Relaxed structures: Y5NiPb3

One point defect at a time was put into Y5NiPb3: Y-on-Ni antisite; Y-on-Pb antisite. The perfect cell has 36 atoms. Its lattice was held, and the atoms relaxed.

A neutral Y-on-Ni antisite in Y5NiPb3 (P63/mcm), 36-atom cell, relaxed in r2SCAN:
{"group": "P-31m", "cell": {"a": 9.119, "c": 13.482}, "sites": [["Ni", "1b", 0, 0, 0.5], ["Ni", "2e", 0, 0, 0.2084], ["Pb", "6k", 0, 0.3739, 0.8791], ["Pb", "6k", 0, 0.4004, 0.3767], ["Y", "1a", 0, 0, 0], ["Y", "2c", "1/3", "2/3", 0], ["Y", "2d", "1/3", "2/3", 0.5], ["Y", "4h", "1/3", "2/3", 0.2528], ["Y", "6k", 0, 0.2348, 0.6264], ["Y", "6k", 0, 0.2786, 0.1482]]}

A neutral Y-on-Ni antisite in Y5NiPb3 (P63/mcm), 36-atom cell, relaxed in PBEsol:
{"group": "P-31m", "cell": {"a": 9.057, "c": 13.199}, "sites": [["Ni", "1b", 0, 0, 0.5], ["Ni", "2e", 0, 0, 0.2096], ["Pb", "6k", 0, 0.3731, 0.8794], ["Pb", "6k", 0, 0.4001, 0.378], ["Y", "1a", 0, 0, 0], ["Y", "2c", "1/3", "2/3", 0], ["Y", "2d", "1/3", "2/3", 0.5], ["Y", "4h", "1/3", "2/3", 0.2526], ["Y", "6k", 0, 0.2354, 0.6276], ["Y", "6k", 0, 0.2807, 0.1462]]}

A neutral Y-on-Pb antisite in Y5NiPb3 (P63/mcm), 36-atom cell, relaxed in r2SCAN (doubtful: the result may have an error that comes from the set-up or the analysis):
{"group": "Amm2", "cell": {"a": 13.482, "b": 15.795, "c": 9.119}, "sites": [["Ni", "4c", 0.1109, 0, 0.9525], ["Ni", "4c", 0.3909, 0, 0.0106], ["Pb", "2b", 0.5, 0, 0.6069], ["Pb", "4c", 0.2227, 0, 0.4121], ["Pb", "4d", 0, 0.1953, 0.2049], ["Pb", "4e", 0.5, 0.1973, 0.2015], ["Pb", "8f", 0.2563, 0.2001, 0.8025], ["Y", "2a", 0, 0, 0.2098], ["Y", "2a", 0, 0, 0.6073], ["Y", "2b", 0.5, 0, 0.2509], ["Y", "4c", 0.2624, 0, 0.7634], ["Y", "4d", 0, 0.1316, 0.8792], ["Y", "4e", 0.5, 0.1233, 0.8815], ["Y", "8f", 0.1264, 0.1781, 0.5048], ["Y", "8f", 0.2465, 0.1131, 0.1189], ["Y", "8f", 0.3747, 0.164, 0.5024]]}

A neutral Y-on-Pb antisite in Y5NiPb3 (P63/mcm), 36-atom cell, relaxed in PBEsol (doubtful: the result may have an error that comes from the set-up or the analysis):
{"group": "Amm2", "cell": {"a": 13.199, "b": 15.687, "c": 9.057}, "sites": [["Ni", "4c", 0.1082, 0, 0.0106], ["Ni", "4c", 0.39, 0, 0.96], ["Pb", "2a", 0, 0, 0.6094], ["Pb", "4c", 0.2744, 0, 0.4103], ["Pb", "4d", 0, 0.197, 0.2003], ["Pb", "4e", 0.5, 0.1951, 0.2026], ["Pb", "8f", 0.2442, 0.2002, 0.8014], ["Y", "2a", 0, 0, 0.2558], ["Y", "2b", 0.5, 0, 0.2156], ["Y", "2b", 0.5, 0, 0.6077], ["Y", "4c", 0.2388, 0, 0.7644], ["Y", "4d", 0, 0.1243, 0.8799], ["Y", "4e", 0.5, 0.1326, 0.8781], ["Y", "8f", 0.1252, 0.1637, 0.5018], ["Y", "8f", 0.2528, 0.1141, 0.1183], ["Y", "8f", 0.3736, 0.1768, 0.5033]]}
